Relaxed crystal structures

KLi6TaO6 (R-3m), relaxed in HSE06:
{"group": "R-3m", "cell": {"a": 8.193, "c": 7.184}, "sites": [["K", "3a", 0, 0, 0], ["Li", "18g", 0.3442, 0, 0.5], ["Ta", "3b", 0, 0, 0.5], ["O", "18h", 0.1185, 0.8815, 0.6528]]}

Li7TaO6 (R3), relaxed in HSE06:
{"group": "R3", "cell": {"a": 5.512, "c": 14.57}, "sites": [["Li", "3a", 0, 0, 0], ["Li", "9b", 0.0048, 0.3894, 0.463], ["Li", "9b", 0.0164, 0.7295, 0.565], ["Ta", "3a", 0, 0, 0.3488], ["O", "9b", 0.0492, 0.676, 0.096], ["O", "9b", 0.0563, 0.3545, 0.9333]]}

Li8SiO6 (P63cm), relaxed in HSE06:
{"group": "P6_3cm", "cell": {"a": 5.389, "c": 10.569}, "sites": [["Li", "4b", "1/3", "2/3", 0], ["Li", "6c", 0.3096, 0, 0.1414], ["Li", "6c", 0.3931, 0, 0.7819], ["Si", "2a", 0, 0, 0.412], ["O", "2a", 0, 0, 0.2546], ["O", "4b", "1/3", "2/3", 0.192], ["O", "6c", 0.2883, 0, 0.9584]]}

Li2SO4 (P21/c), relaxed in HSE06:
{"group": "P2_1/c", "cell": {"a": 8.454, "b": 4.963, "c": 8.278, "beta": 107.61}, "sites": [["Li", "4e", 0.1213, 0.0686, 0.3047], ["Li", "4e", 0.3714, 0.0732, 0.0643], ["S", "4e", 0.2486, 0.5613, 0.191], ["O", "4e", 0.1014, 0.0535, 0.7266], ["O", "4e", 0.227, 0.6461, 0.6635], ["O", "4e", 0.2712, 0.0674, 0.5392], ["O", "4e", 0.3941, 0.5041, 0.3379]]}
